Relaxed structures from a DFT study of Ruddlesden-Popper Ca3Ti2O7; (001) film at +2% biaxial strain

They can include metastable forms, forms that only their symmetry keeps from distorting, and reference structures, such as a clean host or a free molecule. Many lattices were held, and may come from another functional. Learned potentials proposed many of the starting structures, and made any amorphous part.

A crystal, started in the Ruddlesden–Popper n = 2 structure (Ca3Ti2O7), loosely relaxed in PBEsol while clamped as a (001) film:
{"group": "C2/c", "cell": {"a": 18.977, "b": 5.52, "c": 5.52, "beta": 91.2}, "sites": [["Ca", "4e", 0, 0.2509, 0.25], ["Ca", "8f", 0.186, 0.2353, 0.2133], ["O", "4e", 0, 0.3261, 0.75], ["O", "8f", 0.0838, 0.028, 0.0367], ["O", "8f", 0.1138, 0.4639, 0.4708], ["O", "8f", 0.1979, 0.1775, 0.7851], ["Ti", "8f", 0.1002, 0.2491, 0.7307]]}

A crystal, started in the Ruddlesden–Popper n = 2 structure (Ca3Ti2O7), relaxed in PBEsol while clamped as a (001) film:
{"group": "Cmc2_1", "cell": {"a": 18.915, "b": 5.52, "c": 5.52}, "sites": [["Ca", "4a", 0, 0.2453, 0.4606], ["Ca", "8b", 0.1869, 0.2365, 0.5383], ["O", "4a", 0, 0.3298, 0.0014], ["O", "8b", 0.0831, 0.03, 0.7019], ["O", "8b", 0.115, 0.4622, 0.2745], ["O", "8b", 0.1985, 0.1756, 0.9627], ["Ti", "8b", 0.1006, 0.2498, 0.0096]]}

A crystal, started in the Ruddlesden–Popper n = 2 structure (Ca3Ti2O7), relaxed in r2SCAN+rVV10 while clamped as a (001) film:
{"group": "Cmc2_1", "cell": {"a": 19.004, "b": 5.516, "c": 5.516}, "sites": [["Ca", "4a", 0, 0.2459, 0.4624], ["Ca", "8b", 0.1868, 0.2376, 0.5352], ["O", "4a", 0, 0.3276, 0.0015], ["O", "8b", 0.0834, 0.0297, 0.7041], ["O", "8b", 0.1142, 0.4636, 0.2736], ["O", "8b", 0.1983, 0.1784, 0.9657], ["Ti", "8b", 0.1004, 0.2497, 0.0073]]}

A crystal, started in the Ruddlesden–Popper n = 2 structure (Ca3Ti2O7), relaxed in LDA while clamped as a (001) film:
{"group": "Cmc2_1", "cell": {"a": 18.722, "b": 5.462, "c": 5.462}, "sites": [["Ca", "4a", 0, 0.2437, 0.456], ["Ca", "8b", 0.1869, 0.2371, 0.5381], ["O", "4a", 0, 0.3321, 0.0048], ["O", "8b", 0.0826, 0.0312, 0.7037], ["O", "8b", 0.1152, 0.463, 0.2761], ["O", "8b", 0.1988, 0.174, 0.9631], ["Ti", "8b", 0.1006, 0.2503, 0.0064]]}
